Relaxed point defects in K2NbTaO6 (Amm2)

Each is one defect in a periodic cell, named by the atoms that it adds and removes. Nearby atoms may have rearranged, and its site needn't be the most stable one. Unless it was free, the lattice is the bulk crystal's, which may come from another functional.

O in place of one Ta atom (K16Nb8O49Ta7, charge -2, atomic moments summing to 0.9 μB), loosely relaxed in r2SCAN:
80
Lattice="-7.9606 5.6756 -5.688 -7.9606 5.6756 5.688 7.9606 5.6756 -5.688" pbc="T T T"
O -2.08 11.346 -8.706
K 2.049 8.638 -8.562
Nb -0.009 11.351 -8.489
Ta -3.984 11.35 -8.433
O -3.98 9.933 -7.197
O -0.066 9.912 -7.173
O -3.98 12.765 -7.198
O -5.979 8.514 -5.771
O -1.982 8.513 -5.769
O 2.042 8.582 -5.84
O -5.98 14.181 -5.77
K -1.993 11.35 -5.705
K -5.971 11.35 -5.706
K -5.893 5.674 -5.583
K -2.071 5.675 -5.584
Nb -7.95 8.539 -5.645
Ta -3.982 8.483 -5.634
Nb -0.013 8.54 -5.645
Ta 3.979 8.454 -5.598
Nb -7.95 14.161 -5.646
O -8.053 7.121 -4.377
O 0.093 7.122 -4.377
O 3.978 7.107 -4.358
O -3.981 7.198 -4.39
O -8.055 15.577 -4.378
O -7.967 9.936 -4.336
O 0.01 9.938 -4.338
O -3.98 9.968 -4.328
O -3.98 12.73 -4.326
O -7.965 12.762 -4.334
O -6.186 5.672 -2.99
O -1.781 5.672 -2.993
O 2.077 5.671 -3.013
K -2.049 2.96 -2.876
K -5.909 8.384 -2.876
K -2.049 8.388 -2.875
O -9.961 11.347 -2.929
O -5.958 11.346 -2.922
O -2.002 11.346 -2.923
Ta -3.984 11.352 -2.864
K 1.984 2.839 -2.846
Nb -0.001 5.675 -2.8
K -9.948 8.509 -2.846
K 1.985 8.509 -2.845
Ta -11.945 11.352 -2.814
Nb -7.96 11.35 -2.771
Nb -0.007 11.35 -2.772
K -9.949 14.19 -2.846
O -4.007 5.671 -2.197
O 0.061 4.235 -1.485
O -8.028 7.112 -1.487
O 0.061 7.112 -1.486
O -11.941 9.934 -1.504
O -7.946 9.93 -1.499
O -3.98 9.895 -1.5
O -0.013 9.929 -1.502
O -11.941 12.765 -1.506
O -7.946 12.769 -1.501
O -3.98 12.801 -1.502
O -3.951 4.526 -1.449
O -3.947 6.813 -1.45
O -5.918 8.435 -0.153
O -2.042 2.901 -0.149
O -2.042 8.441 -0.148
O -9.942 8.507 -0.079
K -5.997 5.673 -0.036
K -1.952 5.674 -0.024
Nb -7.973 8.485 0.042
K -1.991 11.349 -0.036
K -5.974 11.351 -0.034
Ta -11.943 8.543 0.05
Ta -3.982 8.571 0.087
O -11.943 9.823 1.297
O -7.865 9.901 1.31
O -3.983 9.915 1.329
O -3.98 4.241 1.368
O -7.952 7.085 1.352
O -3.981 7.105 1.368
O -5.959 5.67 2.757
O -7.973 7.092 4.186

O in place of one Ta atom (K16Nb8O49Ta7, charge -4, atomic moments summing to 0.9 μB), loosely relaxed in r2SCAN:
80
Lattice="-7.9606 5.6756 -5.688 -7.9606 5.6756 5.688 7.9606 5.6756 -5.688" pbc="T T T"
O -2.036 11.324 -8.618
K -1.992 8.529 -8.532
K 2.082 8.64 -8.546
Ta -3.978 11.401 -8.502
O -3.989 9.952 -7.195
O -3.99 12.777 -7.184
O -0.014 9.912 -7.135
O -5.987 8.563 -5.756
O -1.988 8.566 -5.751
O -5.987 14.169 -5.778
K 1.987 5.676 -5.684
K 5.969 5.674 -5.685
Nb 0.005 8.432 -5.741
Ta -3.978 8.508 -5.681
O 1.968 8.495 -5.658
K -5.965 11.335 -5.725
K -1.999 11.335 -5.727
K -5.867 5.668 -5.57
K -2.1 5.669 -5.581
Nb -7.957 14.17 -5.628
Ta -3.984 14.187 -5.626
O -3.991 7.193 -4.466
O 3.971 7.017 -4.305
O -7.985 7.102 -4.338
O 0.012 7.11 -4.331
O -7.966 9.946 -4.292
O -0.009 9.945 -4.299
O -3.988 9.969 -4.302
O -3.985 12.74 -4.307
O -7.971 12.768 -4.316
O -8.024 15.576 -4.348
O -1.817 5.627 -2.988
O -6.127 5.654 -2.95
K -6.006 8.462 -2.968
K -2.101 2.973 -2.851
O 2.032 5.632 -2.948
K -2.061 8.381 -2.908
K -9.96 8.474 -2.868
K 1.995 8.474 -2.871
Nb -0.005 11.246 -2.876
Nb -7.963 11.254 -2.862
O -9.966 11.385 -2.904
O -5.973 11.383 -2.896
O -2 11.374 -2.897
K 1.988 2.85 -2.849
Nb -7.91 5.695 -2.789
Nb -0.036 5.69 -2.79
Ta -11.948 11.316 -2.827
Ta -3.983 11.331 -2.823
O -3.722 6.187 -1.802
O -4.174 7.462 -1.633
O -7.979 7.119 -1.458
O 0.023 7.11 -1.459
O -11.949 9.947 -1.498
O -7.967 9.94 -1.478
O -0.006 9.933 -1.485
O -11.949 12.798 -1.546
O -7.967 12.769 -1.471
O -4.016 3.995 -1.376
O 0.014 4.234 -1.444
O -3.989 9.962 -1.446
O -3.982 12.688 -1.432
K -5.875 5.642 -0.162
Nb 0.001 2.748 -0.065
O -9.948 8.494 -0.09
O -5.957 8.53 -0.05
O -2.023 8.473 -0.11
Ta -3.976 2.845 -0.009
O -1.981 2.82 0.017
K -1.974 5.606 -0.031
Nb -7.971 8.494 0.069
Ta -3.983 8.573 0.093
O -3.981 7.067 1.296
O -11.949 9.833 1.261
O -7.917 9.899 1.345
O -3.981 4.249 1.426
O -7.961 7.084 1.37
O -3.962 9.92 1.387
O -5.967 5.706 2.771
O -7.967 7.09 4.213

O in place of one Nb atom (K16Nb7O49Ta8, charge -1), loosely relaxed in r2SCAN:
80
Lattice="-7.9606 5.6756 -5.688 -7.9606 5.6756 5.688 7.9606 5.6756 -5.688" pbc="T T T"
K -1.962 8.602 -8.564
K 1.96 8.601 -8.565
O -2.148 11.346 -8.57
O -4.035 9.921 -7.156
O -0.001 10.247 -7.23
O -4.035 12.774 -7.156
O -5.934 8.496 -5.753
O -1.961 8.572 -5.838
O 1.96 8.571 -5.839
O -5.934 14.194 -5.753
Ta -3.997 8.54 -5.686
K -5.973 11.348 -5.694
K -2.025 11.346 -5.715
Ta -3.997 14.154 -5.69
K -6.021 5.673 -5.588
K 6.018 5.67 -5.588
Nb -0.002 8.437 -5.567
Nb -7.964 8.468 -5.582
Nb -7.963 14.227 -5.584
O -7.96 7.158 -4.369
O 0 9.922 -4.355
O -7.962 15.533 -4.371
O -3.909 7.111 -4.342
O -0.002 7.078 -4.347
O 3.905 7.112 -4.342
O -3.97 9.923 -4.323
O -7.96 9.956 -4.324
O -7.961 12.734 -4.325
O -3.971 12.771 -4.321
O -5.815 5.673 -2.881
Ta -3.987 5.669 -2.857
O -1.954 5.67 -2.932
O 1.95 5.67 -2.932
Ta 3.987 5.669 -2.857
K -9.92 8.415 -2.876
K -6.001 8.42 -2.874
O -9.965 11.344 -2.915
O -5.958 11.344 -2.916
O -2.004 11.344 -2.927
K -1.998 8.512 -2.843
K 1.995 8.512 -2.843
Ta -11.945 11.349 -2.807
Nb -7.965 11.348 -2.823
Ta -3.985 11.349 -2.807
Nb -0.004 11.349 -2.779
Nb -0.001 5.671 -2.697
O -7.95 5.669 -2.277
O -3.928 4.244 -1.47
O -0.001 4.238 -1.505
O -7.96 6.764 -1.539
O -3.927 7.099 -1.469
O -0.002 7.103 -1.507
O -11.931 9.935 -1.48
O -7.96 9.883 -1.511
O -3.992 9.934 -1.481
O -0.001 9.931 -1.506
O -11.931 12.76 -1.482
O -7.961 12.81 -1.514
O -3.991 12.759 -1.482
O -9.921 8.442 -0.151
O -2.028 2.82 -0.064
O -6.001 8.443 -0.149
O -2.028 8.52 -0.065
Ta -3.969 2.864 0.003
K -5.937 5.672 -0.025
K -1.99 5.673 -0.007
Ta -3.968 8.479 -0.002
K -9.967 11.348 -0.027
K -5.959 11.346 -0.028
Nb -7.963 8.583 0.12
O -7.961 7.098 1.336
O -11.869 9.908 1.346
O -7.962 9.942 1.339
O -4.054 9.907 1.345
O -3.991 4.247 1.365
O -3.988 7.096 1.367
O -5.958 5.669 2.761
K -9.959 8.507 2.845
K -5.967 8.507 2.845
O -7.961 7.086 4.182

O in place of one Nb atom (K16Nb7O49Ta8, charge -3), loosely relaxed in r2SCAN:
80
Lattice="-7.9606 5.6756 -5.688 -7.9606 5.6756 5.688 7.9606 5.6756 -5.688" pbc="T T T"
K -1.935 8.612 -8.553
Ta -3.884 11.345 -8.556
K 1.891 8.615 -8.533
O -2.103 11.366 -8.531
O -0.09 9.601 -7.106
O -3.999 9.914 -7.144
O -4.029 12.782 -7.141
K -1.879 11.319 -5.862
O -5.956 8.529 -5.806
O -5.95 14.167 -5.795
O -2.061 8.421 -5.681
O 2.006 8.422 -5.688
Nb -7.953 8.537 -5.66
Ta -3.975 8.548 -5.695
Nb 0.008 8.543 -5.67
K -5.977 11.354 -5.726
Ta -4.011 14.15 -5.705
K -6.077 5.699 -5.6
K 6.06 5.68 -5.575
Nb -7.978 14.21 -5.593
O -8.014 7.174 -4.507
O -0.094 6.944 -4.353
O -7.969 9.977 -4.367
O -7.927 15.545 -4.413
O -4.045 7.09 -4.303
O 3.98 7.103 -4.324
O -3.988 9.938 -4.329
O -0.006 9.892 -4.283
O -7.97 12.748 -4.313
O -3.983 12.786 -4.322
O -2.013 11.358 -2.962
Ta -3.966 5.693 -2.858
O -2.093 5.656 -2.875
O 1.963 5.659 -2.909
K -9.855 8.379 -2.9
K -1.992 8.505 -2.866
K 1.987 8.502 -2.862
K -5.952 8.574 -2.933
O -9.979 11.33 -2.928
O -5.952 11.352 -2.936
Nb 0.06 5.723 -2.82
O -6.016 5.941 -2.847
Nb -7.971 11.342 -2.803
Nb -0.01 11.339 -2.801
Ta -11.943 11.351 -2.812
Ta -3.978 11.366 -2.823
O -7.315 5.934 -2.155
O -0.073 4.24 -1.584
O -7.714 7.25 -1.64
O -4.092 4.27 -1.472
O -0.031 7.092 -1.523
O -11.947 9.94 -1.476
O -7.964 9.889 -1.515
O -0.008 9.946 -1.506
O -3.972 9.955 -1.485
O -11.953 12.751 -1.479
O -3.991 12.769 -1.492
O -3.971 7.111 -1.45
O -7.967 12.641 -1.444
O -2.056 2.874 -0.136
O -9.968 8.49 -0.11
O -2.018 8.519 -0.086
Ta -3.978 2.855 0.009
K -5.967 5.651 0.004
K -1.99 5.678 -0.036
Nb -7.959 8.507 0.027
Ta -3.984 8.495 0.005
O -5.932 8.562 -0.036
K -9.977 11.329 -0.011
K -5.969 11.344 -0.006
O -7.958 7.036 1.266
O -7.977 9.863 1.329
O -3.991 4.252 1.367
O -3.976 7.101 1.373
O -12.019 9.941 1.383
O -3.984 9.929 1.367
O -5.956 5.672 2.749
K -9.968 8.524 2.806
K -5.973 8.525 2.82
O -7.972 7.113 4.106

O in place of one Nb atom (K16Nb7O49Ta8, charge -5), loosely relaxed in r2SCAN:
80
Lattice="-7.9606 5.6756 -5.688 -7.9606 5.6756 5.688 7.9606 5.6756 -5.688" pbc="T T T"
O -2.186 11.247 -8.706
K -1.918 8.635 -8.562
K 1.917 8.637 -8.562
Ta -3.955 11.356 -8.516
O -3.985 12.777 -7.152
O 0 9.627 -7.146
O -4.014 9.921 -7.13
K -1.87 11.336 -5.898
O -5.936 8.518 -5.779
O -5.936 14.182 -5.779
K -1.986 5.685 -5.685
K 1.985 5.685 -5.685
Ta -3.98 8.528 -5.673
O -2.033 8.473 -5.722
O 2.033 8.473 -5.722
Nb 0.001 8.579 -5.699
K -5.986 11.359 -5.732
K -6.051 5.673 -5.594
K 6.05 5.672 -5.594
Nb -7.96 8.536 -5.646
Nb -7.961 14.221 -5.626
O -7.963 7.138 -4.537
O -7.96 15.543 -4.432
O 0.001 7.033 -4.338
O -3.951 7.119 -4.324
O 3.952 7.119 -4.323
O -7.959 9.949 -4.321
O -3.987 9.929 -4.317
O 0.001 9.946 -4.317
O -7.959 12.745 -4.321
O -3.98 12.757 -4.325
O -5.774 5.573 -3.021
K -1.978 2.861 -2.86
K 1.977 2.862 -2.859
O -1.974 5.647 -2.944
O 1.973 5.644 -2.943
K -9.84 8.321 -2.876
K -6.082 8.318 -2.876
K -1.973 8.5 -2.865
K 1.973 8.5 -2.865
O -9.97 11.333 -2.933
O -5.95 11.333 -2.932
O -2.017 11.338 -2.942
Ta -4.007 5.681 -2.828
Nb 0 5.713 -2.841
Ta -11.943 11.347 -2.829
Ta -3.982 11.346 -2.829
Nb -7.963 11.362 -2.804
O -7.959 6.212 -2.151
O -0.001 4.256 -1.525
O -3.975 7.102 -1.463
O 0.001 7.099 -1.507
O -11.939 9.935 -1.493
O -3.981 9.935 -1.492
O 0.001 9.937 -1.521
O -7.959 9.964 -1.472
O -7.96 12.679 -1.455
O -11.939 12.755 -1.488
O -3.981 12.755 -1.488
O -3.947 4.245 -1.443
O -7.962 7.263 -1.292
K -6.09 5.661 -0.211
O -2.025 2.843 -0.091
O -2.024 8.506 -0.092
O -9.989 8.551 -0.052
O -5.933 8.551 -0.051
Ta -3.98 2.853 0.014
K -1.975 5.683 -0.043
Ta -11.932 8.507 0.021
Ta -3.99 8.507 0.021
Nb -7.961 8.553 0.04
O -11.879 9.896 1.347
O -4.041 9.897 1.346
O -3.973 4.253 1.371
O -7.96 7.106 1.41
O -3.979 7.082 1.363
O -7.961 9.941 1.38
O -5.943 5.663 2.746
Nb -7.963 5.701 2.863
O -7.959 7.101 4.145

O in place of one Nb atom (K16Nb7O49Ta8, charge -2, atomic moments summing to 0.9 μB), loosely relaxed in r2SCAN:
80
Lattice="-7.9606 5.6756 -5.688 -7.9606 5.6756 5.688 7.9606 5.6756 -5.688" pbc="T T T"
O -2.209 11.346 -8.651
K -1.952 8.634 -8.554
K 1.949 8.634 -8.555
Ta -3.993 11.347 -8.515
O 0.001 11.344 -7.906
O -4.053 9.921 -7.152
O -0.006 10.204 -7.16
O -4.054 12.773 -7.153
O -5.936 8.494 -5.75
O -1.969 8.572 -5.836
O 1.968 8.572 -5.837
Ta -3.99 8.528 -5.673
K -5.977 11.348 -5.694
K -2.022 11.346 -5.733
O -5.936 14.198 -5.748
Ta -3.99 14.168 -5.675
K -6.02 5.673 -5.58
K 6.017 5.672 -5.58
Nb -7.963 8.471 -5.579
Nb -0.002 8.474 -5.585
Nb -7.963 14.225 -5.58
O -3.886 7.125 -4.352
O 0 7.106 -4.37
O 3.884 7.125 -4.352
O -7.961 7.158 -4.371
O -7.962 15.536 -4.372
O -3.972 9.927 -4.322
O 0 9.923 -4.331
O -7.96 9.961 -4.325
O -7.96 12.733 -4.322
O -3.973 12.766 -4.32
O -5.752 5.671 -2.961
O -1.917 5.67 -3.002
O 1.917 5.67 -3.002
K -9.91 8.383 -2.867
K -6.012 8.385 -2.866
O -9.965 11.343 -2.917
O -5.957 11.344 -2.917
O -2.004 11.344 -2.925
K -1.993 2.835 -2.841
K 1.989 2.835 -2.841
Ta -3.969 5.672 -2.827
K -1.993 8.51 -2.84
K 1.991 8.51 -2.841
Ta -11.943 11.349 -2.81
Nb -7.965 11.348 -2.816
Ta -3.987 11.349 -2.81
Nb -0.004 11.348 -2.773
Nb -0.001 5.672 -2.705
O -3.909 4.244 -1.466
O 0 4.234 -1.505
O -7.965 6.808 -1.469
O -3.907 7.098 -1.465
O 0 7.108 -1.506
O -11.931 9.934 -1.484
O -7.96 9.884 -1.515
O -3.992 9.933 -1.485
O 0 9.933 -1.497
O -11.931 12.76 -1.486
O -7.961 12.806 -1.516
O -3.991 12.759 -1.485
O -2.026 2.818 -0.062
O -9.93 8.441 -0.148
O -5.992 8.441 -0.147
O -2.026 8.522 -0.06
Ta -3.975 2.852 0.015
K -5.942 5.67 -0.046
K -1.986 5.673 -0.007
Ta -3.975 8.492 0.013
K -9.956 11.347 -0.03
K -5.97 11.346 -0.031
Nb -7.963 8.545 0.101
O -11.845 9.894 1.336
O -7.961 9.911 1.317
O -4.077 9.894 1.335
O -3.989 4.252 1.366
O -7.961 7.093 1.359
O -3.987 7.091 1.368
O -5.958 5.669 2.762
O -7.961 7.086 4.188

O in place of one Nb atom (K16Nb7O49Ta8, charge -4, atomic moments summing to 0.9 μB), loosely relaxed in r2SCAN:
80
Lattice="-7.9606 5.6756 -5.688 -7.9606 5.6756 5.688 7.9606 5.6756 -5.688" pbc="T T T"
O -2.153 11.319 -8.606
K -1.925 8.635 -8.546
K 1.924 8.635 -8.547
Ta -3.949 11.357 -8.522
O -4.017 12.779 -7.152
O 0 9.608 -7.134
O -4.007 9.918 -7.14
O -5.936 8.527 -5.789
K -1.903 11.323 -5.845
O -5.935 14.186 -5.77
K -1.994 5.684 -5.691
K 1.992 5.685 -5.691
Nb -7.961 8.549 -5.658
Ta -3.981 8.528 -5.678
O -2.032 8.462 -5.711
O 2.033 8.462 -5.71
Nb 0 8.568 -5.684
K -5.98 11.357 -5.726
Ta -3.985 14.177 -5.676
K -6.051 5.687 -5.573
K 6.05 5.687 -5.574
Nb -7.961 14.233 -5.601
O -7.962 7.159 -4.54
O -7.96 15.557 -4.412
O 0 6.995 -4.349
O -3.965 7.107 -4.327
O 3.966 7.107 -4.327
O -3.984 9.93 -4.32
O 0.001 9.933 -4.304
O -7.96 9.969 -4.34
O -7.96 12.756 -4.314
O -3.972 12.765 -4.328
K -1.987 2.855 -2.856
K 1.986 2.856 -2.856
O -5.808 5.643 -2.919
O -1.974 5.648 -2.932
O 1.973 5.647 -2.932
K -9.879 8.387 -2.9
K -6.041 8.386 -2.9
K -1.98 8.505 -2.867
K 1.98 8.505 -2.867
O -9.972 11.337 -2.935
O -5.949 11.337 -2.934
O -2.014 11.34 -2.943
Ta -4.012 5.682 -2.834
Nb 0 5.742 -2.814
Ta -11.944 11.349 -2.825
Ta -3.981 11.349 -2.825
Nb -7.963 11.358 -2.802
O -7.958 6.145 -2.252
O 0 4.249 -1.559
O -3.953 4.242 -1.452
O -3.943 7.104 -1.464
O 0.001 7.109 -1.501
O -11.934 9.934 -1.488
O -7.959 9.932 -1.486
O -3.986 9.934 -1.488
O 0.001 9.941 -1.506
O -11.941 12.755 -1.489
O -3.98 12.754 -1.489
O -7.961 7.206 -1.413
O -7.96 12.663 -1.449
K -6.058 5.647 -0.157
O -2.025 2.851 -0.101
O -9.96 8.501 -0.098
O -5.961 8.501 -0.098
O -2.025 8.51 -0.083
Ta -3.979 2.853 0.01
K -1.981 5.681 -0.038
Ta -3.977 8.501 0.012
Nb -7.962 8.557 0.061
O -11.888 9.901 1.345
O -7.96 9.905 1.347
O -4.033 9.901 1.345
O -3.976 4.254 1.368
O -7.96 7.094 1.369
O -3.988 7.089 1.36
O -5.946 5.664 2.745
Nb -7.963 5.689 2.878
O -7.96 7.107 4.131

K in place of one O atom (K17Nb8O47Ta8, charge +3), loosely relaxed in r2SCAN:
80
Lattice="-7.9606 5.6756 -5.688 -7.9606 5.6756 5.688 7.9606 5.6756 -5.688" pbc="T T T"
O -1.905 11.385 -8.711
Nb -0.002 11.197 -8.202
O -3.983 9.923 -7.169
O -3.937 12.732 -7.173
O 0.003 9.94 -6.925
O -5.948 14.195 -5.783
O -6.072 8.366 -5.681
Ta -3.973 8.498 -5.675
O -2.01 8.486 -5.699
O 2.012 8.488 -5.701
Ta 3.968 8.498 -5.674
K -5.918 11.428 -5.707
Ta -3.954 14.158 -5.678
K -2.04 11.347 -5.629
Nb -7.962 14.192 -5.576
Nb -0.003 8.502 -5.541
K -7.96 6.375 -5.043
O 0.005 6.951 -4.454
O -4.03 9.916 -4.354
O -7.959 12.715 -4.404
O -3.99 7.088 -4.323
O 3.991 7.088 -4.323
O -7.959 9.884 -4.297
O -3.975 12.761 -4.336
O 0.001 9.809 -4.189
O -7.958 15.474 -4.146
O -6.054 5.71 -3.023
O -2.008 5.709 -2.916
O 2.01 5.707 -2.914
Nb -0.005 5.861 -2.891
Ta -11.912 11.34 -2.855
Ta -4.013 11.34 -2.855
O -2.011 11.331 -2.911
O -9.946 11.366 -2.948
O -5.974 11.366 -2.948
K -9.997 14.156 -2.855
K -5.925 14.155 -2.854
Ta -3.979 5.67 -2.839
Ta 3.971 5.67 -2.838
K -9.958 8.536 -2.839
K -5.964 8.537 -2.838
K -2.061 8.556 -2.826
K 2.058 8.555 -2.826
Nb -7.963 11.385 -2.725
O -7.959 7.133 -1.574
O 0.001 7.232 -1.605
O -3.976 4.248 -1.483
O 0.001 4.482 -1.47
O -4.022 7.057 -1.486
O -11.876 9.908 -1.519
O -4.042 9.909 -1.519
O -11.93 12.763 -1.491
O -7.96 12.848 -1.523
O -3.99 12.763 -1.492
O -7.959 9.981 -1.446
O 0.002 10.156 -1.28
Nb -0.001 3.229 -0.192
O -9.949 8.493 -0.078
O -5.971 8.493 -0.078
O -2.009 8.52 -0.094
K -13.554 11.22 -0.137
K -2.367 11.222 -0.135
O -1.887 2.692 0.005
K -2.044 5.752 -0.019
Ta -4.009 8.483 0.01
K -9.973 11.321 -0.032
K -5.949 11.321 -0.032
K -5.923 5.671 0.06
Nb -7.962 8.526 0.112
O -3.929 4.24 1.334
O -7.959 7.019 1.284
O -3.983 7.086 1.352
O -11.918 9.903 1.371
O -7.96 9.878 1.433
O -4.002 9.903 1.371
O -5.947 5.655 2.777
K -10.001 8.515 2.796
K -5.921 8.515 2.795
Nb -7.963 5.724 2.939
O -7.959 7.27 4.059

Ta in place of one O atom (K16Nb8O47Ta9, charge +1, atomic moments summing to 1.8 μB), loosely relaxed in r2SCAN:
80
Lattice="-7.9606 5.6756 -5.688 -7.9606 5.6756 5.688 7.9606 5.6756 -5.688" pbc="T T T"
O -2.032 11.274 -8.536
Ta -3.965 11.4 -8.536
Nb -0.056 11.367 -8.478
O -4.039 9.932 -7.157
O -3.949 12.742 -7.16
O -0.027 9.903 -7.149
O -5.924 8.53 -5.789
Ta -3.873 8.599 -5.76
O -5.932 14.077 -5.79
K 2.005 5.7 -5.678
O -2.002 8.413 -5.669
Nb 0.067 8.539 -5.655
O 2.012 8.504 -5.743
K -5.958 11.337 -5.69
K -1.966 11.354 -5.699
Ta -3.946 14.157 -5.655
Nb -7.959 14.154 -5.621
Ta -5.986 7.105 -4.373
O -7.902 15.622 -4.373
O -8.1 7.07 -4.305
O 0.041 7.088 -4.335
O 3.984 7.088 -4.313
O -7.918 9.915 -4.304
O -3.948 9.898 -4.285
O -0.007 9.946 -4.35
O -7.951 12.765 -4.333
O -3.941 12.766 -4.315
O -2.021 5.741 -2.998
O -9.935 11.371 -2.953
O -5.94 5.662 -2.932
O 2.005 5.657 -2.906
K -9.923 8.519 -2.861
K 2.011 8.492 -2.889
Ta -11.909 11.338 -2.862
O -5.932 11.418 -2.9
O -1.981 11.39 -2.926
K -9.928 14.187 -2.852
K -5.961 14.206 -2.864
Ta -3.894 5.677 -2.778
Nb 0.051 5.715 -2.818
K -1.979 8.531 -2.848
Nb -0.01 11.336 -2.807
Nb -7.968 11.37 -2.771
Ta -3.955 11.377 -2.815
K -5.936 8.922 -2.416
O -11.854 9.88 -1.551
O -0.028 9.881 -1.554
O -4.037 4.24 -1.503
O -0.041 4.278 -1.512
O -7.904 7.115 -1.499
O -3.966 7.107 -1.493
O -0.016 7.084 -1.489
O -11.914 12.735 -1.462
O -7.964 12.796 -1.497
O -3.96 12.784 -1.475
O -7.992 9.99 -1.435
O -3.905 9.993 -1.417
K -13.883 10.853 -0.494
O -2.039 2.862 -0.1
O -9.938 8.475 -0.074
O -1.979 8.505 -0.054
Ta -3.954 2.845 0.006
Nb -0.045 2.903 -0.005
K -5.961 5.691 -0.027
K -1.969 5.682 -0.013
O -5.93 8.532 0.034
K -9.948 11.334 -0.032
K -1.972 11.352 -0.016
Nb -7.964 8.512 0.1
Ta -3.946 8.538 0.076
O -3.956 4.265 1.337
O -11.931 9.923 1.328
O -7.954 7.093 1.364
O -3.936 7.103 1.366
O -7.98 9.928 1.371
O -3.946 9.927 1.398
O -5.929 5.664 2.704
K -9.941 8.519 2.831
K -5.963 8.505 2.844
O -7.91 7.053 4.233

Ta in place of one O atom (K16Nb8O47Ta9, charge +3), loosely relaxed in r2SCAN:
80
Lattice="-7.9606 5.6756 -5.688 -7.9606 5.6756 5.688 7.9606 5.6756 -5.688" pbc="T T T"
O -2.055 11.313 -8.573
Nb -0.21 11.387 -8.23
O 0.115 9.761 -7.255
O -0.035 7.069 -7.078
O -4.133 9.898 -7.136
O -3.96 12.699 -7.147
O -2.036 8.554 -5.773
O -5.919 14.154 -5.789
K 1.975 5.677 -5.689
Ta -3.983 8.474 -5.667
Nb -0.054 8.544 -5.653
O 1.947 8.477 -5.696
Ta 3.853 8.493 -5.683
K -5.972 11.382 -5.669
Ta -3.926 14.075 -5.682
Nb -7.959 14.193 -5.667
K -2.051 11.327 -5.611
O -6.05 8.122 -5.453
Ta -7.162 6.521 -4.899
O -7.864 15.987 -4.677
O -3.864 7.048 -4.358
O -0.023 9.999 -4.369
O -0.047 4.349 -4.335
O -0.064 7.137 -4.267
O 3.968 7.111 -4.318
O -4.035 9.885 -4.314
O -7.98 10.052 -4.331
O -3.955 12.729 -4.328
O -7.951 12.967 -4.238
O -6.066 5.963 -3.283
O -9.923 11.408 -3
Ta -3.984 5.672 -2.861
O 1.964 5.746 -2.937
K -9.95 8.497 -2.87
K 2.024 8.503 -2.871
O -5.973 11.391 -2.921
O -2 11.367 -2.86
K -9.998 14.183 -2.866
K -5.951 14.2 -2.917
O -2.037 5.636 -2.829
Ta 3.862 5.635 -2.826
Nb -0.047 5.762 -2.83
K -2.04 8.523 -2.847
Ta -3.983 11.338 -2.816
Nb 0.024 11.274 -2.802
K -5.965 8.637 -2.735
Nb -7.942 11.386 -2.703
O 0.18 4.174 -1.634
O -11.753 9.831 -1.641
O 0.034 9.8 -1.621
O -4.148 4.288 -1.519
O -4.044 7.096 -1.508
O -7.979 9.941 -1.476
O -4.013 9.95 -1.463
O -11.916 12.746 -1.511
O -4.02 12.78 -1.487
O -0.026 7.047 -1.399
O -7.977 7.09 -1.34
O 0.069 1.085 -1.063
K -13.349 10.947 -0.417
O -2.073 2.877 -0.123
O -2.005 8.567 -0.061
Nb -0.232 3.176 -0.024
K -5.969 5.704 0.013
K -2.067 5.782 -0.044
O -9.934 8.472 -0.047
O -5.979 8.531 -0.028
Ta -3.997 8.51 0.009
K -9.957 11.323 -0.031
K -2.197 11.333 -0.031
Nb -7.958 8.557 0.171
O -3.981 4.276 1.29
O -3.975 7.096 1.329
O -11.918 9.881 1.361
O -4.018 9.915 1.394
O -7.965 7.189 1.527
Ta -3.894 5.648 2.764
O -5.945 5.667 2.76
K -10.012 8.507 2.825
K -5.939 8.433 2.855

Ta in place of one O atom (K16Nb8O47Ta9, charge +5), loosely relaxed in r2SCAN:
80
Lattice="-7.9606 5.6756 -5.688 -7.9606 5.6756 5.688 7.9606 5.6756 -5.688" pbc="T T T"
O -0.216 10.105 -10.126
O -2.058 11.396 -8.546
Nb -0.136 11.381 -8.318
O 0.067 9.861 -7.204
O -0.025 7.111 -7.104
O -4.113 9.931 -7.121
O -4.011 12.733 -7.129
Ta -3.832 8.499 -5.709
Nb 0.063 8.492 -5.699
O 1.957 8.529 -5.678
Ta 3.947 8.486 -5.717
O -1.989 8.634 -5.722
K -5.953 11.398 -5.679
Ta -3.938 14.078 -5.689
O -5.934 14.284 -5.703
K -2.023 11.361 -5.645
O -6.376 7.802 -5.502
Ta -7.424 5.973 -5.406
O -0.028 4.302 -4.279
O -3.855 7.106 -4.305
O -0.074 7.092 -4.325
O 3.93 7.12 -4.305
O -7.921 9.929 -4.267
O -4.099 9.904 -4.332
O -3.964 12.734 -4.326
O -7.946 12.85 -4.302
O 0.009 9.937 -4.235
O -6.365 5.893 -3.59
O -9.914 11.403 -2.963
Ta -3.839 5.66 -2.85
O 1.964 5.736 -2.904
Nb 0.064 5.773 -2.902
K -9.959 8.503 -2.873
K -5.963 8.507 -2.865
Ta -4 11.3 -2.856
O -2.022 11.294 -2.876
Nb 0.005 11.33 -2.932
O -5.991 11.411 -2.9
K -9.966 14.193 -2.912
K -5.944 14.208 -2.915
Ta 3.947 5.643 -2.843
O -1.989 5.668 -2.766
K -2.019 8.543 -2.843
K 2.048 8.566 -2.825
Nb -7.945 11.357 -2.748
O -11.759 9.853 -1.602
O -4.115 4.289 -1.484
O 0.101 4.256 -1.507
O -4.092 7.067 -1.496
O 0.015 7.184 -1.499
O -4.053 9.923 -1.485
O -11.839 12.849 -1.503
O -4.019 12.79 -1.47
O -7.926 7.114 -1.428
O -7.966 9.951 -1.435
O -0.27 1.3 -1.203
O 0.142 10.211 -1.208
K -12.998 11.213 -0.162
Nb -0.133 3.106 -0.052
O -2.019 8.521 -0.123
O -2.052 2.906 -0.005
K -5.951 5.703 0.019
K -2.03 5.741 -0.018
Nb -0.005 8.434 0.004
O -9.922 8.463 -0.034
O -5.993 8.516 -0.016
Ta -4 8.481 -0.011
K -9.9 11.321 -0.047
K -5.941 11.336 -0.031
K -2.339 11.307 -0.045
Nb -7.951 8.586 0.084
O -4.011 4.293 1.332
O -3.975 7.093 1.337
O -4.022 9.914 1.408
O -7.953 7.138 1.504
O -11.832 9.873 1.453
Ta -3.921 5.627 2.745
K -9.975 8.469 2.836
K -5.935 8.47 2.848
O -5.942 5.731 2.89
